Relaxed structures: I4/mmm Gd2BiO2(103) on R-3m RbDyS2(10-14)

2 cells of Gd2BiO2(103) on 2 of RbDyS2(10-14), with [010] along [1-210]; the film is strained by +4.1% and +0.1% in the plane and −2.6% along its normal. The learned potential PET-MAD placed the film on the substrate, for up to three pairs of terminations. DFT then relaxed up to 6 Å on each side of the interface, with the rest of the substrate held and the rest of the film rigid, and the same atoms of each slab alone.

The interface (8 Bi, 14 Dy, 16 Gd, 16 O, 14 Rb and 28 S atoms), relaxed in r2SCAN+rVV10:
96
Lattice="4.0413 0 0 0 17.852 0 0 0 44.8" pbc="T T F"
Rb 0.006 6.785 7.221
Rb 0.006 15.711 7.221
S 2.022 0.534 7.264
S 2.022 9.46 7.264
Dy 4.041 2.259 7.7
S 2.022 4.17 7.689
Dy 4.041 11.185 7.7
S 2.022 13.095 7.689
S 0 2.357 10.34
S 0 11.283 10.34
Dy 2.02 4.267 10.448
Rb 2.023 8.653 10.441
Dy 2.02 13.193 10.448
Rb 2.023 17.579 10.441
S 0 6.104 10.662
S 0 15.03 10.662
S 2.021 4.206 13.23
S 2.021 13.132 13.23
Rb 0 1.607 13.456
Dy 0 6.07 13.456
Rb 0 10.533 13.456
Dy 0 14.996 13.456
S 2.021 7.934 13.681
S 2.021 16.86 13.681
S 0 6.036 16.214
S 0 14.962 16.214
Rb 2.021 3.437 16.439
Dy 2.021 7.9 16.439
Rb 2.021 12.363 16.439
Dy 2.021 16.826 16.439
S 0 0.838 16.664
S 0 9.764 16.664
S 2.021 7.865 19.197
S 2.021 16.791 19.197
Dy 0 0.804 19.422
Rb 0 5.267 19.422
Dy 0 9.73 19.422
Rb 0 14.193 19.422
S 2.021 2.668 19.648
S 2.021 11.594 19.648
S 3.966 0.786 22.186
S 0.075 9.711 22.186
Dy 1.91 2.643 22.383
Dy 2.132 11.569 22.383
Rb 1.983 7.125 22.46
Rb 2.06 16.05 22.459
S 3.91 4.511 22.559
S 0.131 13.436 22.558
S 1.73 2.645 25.176
S 2.311 11.57 25.176
Dy 3.719 4.477 25.304
Dy 0.322 13.403 25.304
Rb 0.03 0.043 25.401
Rb 4.016 8.97 25.399
S 1.745 6.316 25.805
S 2.296 15.241 25.805
O 3.471 4.074 27.46
O 0.568 13.001 27.46
Gd 1.44 3.235 28.19
Gd 2.599 12.162 28.189
Gd 3.305 6.178 28.387
Gd 0.732 15.105 28.387
Bi 3.096 0.479 28.744
Bi 0.936 9.408 28.745
O 1.29 5.299 29.025
O 2.748 14.226 29.026
O 3.185 6.474 30.563
O 0.851 15.4 30.563
Bi 3.099 2.702 31.245
Bi 0.937 11.626 31.242
Gd 1.165 5.659 31.289
Gd 3.091 8.586 31.319
Gd 2.871 14.585 31.289
Gd 0.945 17.512 31.318
O 1.075 7.759 32.021
O 2.961 16.685 32.021
O 1.007 0.091 33.501
O 3.028 9.017 33.501
Gd 1.008 2.194 34.118
Bi 3.027 5.108 34.11
Gd 3.029 11.12 34.118
Bi 1.007 14.034 34.11
Gd 1.008 8.242 34.205
Gd 3.028 17.168 34.205
O 3.028 1.438 34.827
O 1.007 10.364 34.827
O 1.008 2.52 36.364
O 3.029 11.446 36.364
Gd 3.028 1.781 36.95
Bi 3.019 7.531 36.95
Gd 1.008 10.707 36.95
Bi 0.998 16.457 36.95
Gd 1.004 4.599 37.044
Gd 3.025 13.526 37.044
O 3.03 3.833 37.695
O 1.009 12.759 37.695

The strained slab of I4/mmm Gd2BiO2(103) alone (8 Bi, 16 Gd and 16 O atoms), relaxed in r2SCAN+rVV10:
40
Lattice="4.0413 0 0 0 17.852 0 0 0 23.04" pbc="T T F"
O 3.026 4.062 6.479
O 1.005 12.989 6.478
Gd 3.025 12.201 7.149
Bi 3.022 0.322 7.225
Gd 1.007 3.275 7.151
Gd 3.026 6.147 7.234
Bi 1.002 9.25 7.227
Gd 1.005 15.074 7.234
O 1.006 5.367 7.852
O 3.025 14.293 7.851
O 3.026 6.513 9.384
O 1.004 15.439 9.384
Bi 3.025 2.814 10.123
Gd 1.005 5.715 10.108
Gd 3.026 8.658 10.058
Bi 1.005 11.739 10.12
Gd 3.025 14.641 10.108
Gd 1.005 17.584 10.057
O 1.005 7.834 10.778
O 3.025 16.76 10.778
O 1.004 0.114 12.261
O 3.025 9.04 12.261
Gd 1.006 2.217 12.878
Bi 3.024 5.131 12.87
Gd 3.026 11.143 12.878
Bi 1.004 14.057 12.87
Gd 1.005 8.265 12.965
Gd 3.025 17.191 12.965
O 3.025 1.461 13.587
O 1.004 10.387 13.587
O 1.005 2.543 15.124
O 3.026 11.469 15.124
Gd 3.026 1.804 15.71
Bi 3.016 7.554 15.71
Gd 1.005 10.73 15.71
Bi 0.996 16.48 15.71
Gd 1.001 4.623 15.804
Gd 3.022 13.549 15.804
O 3.027 3.856 16.455
O 1.006 12.782 16.455
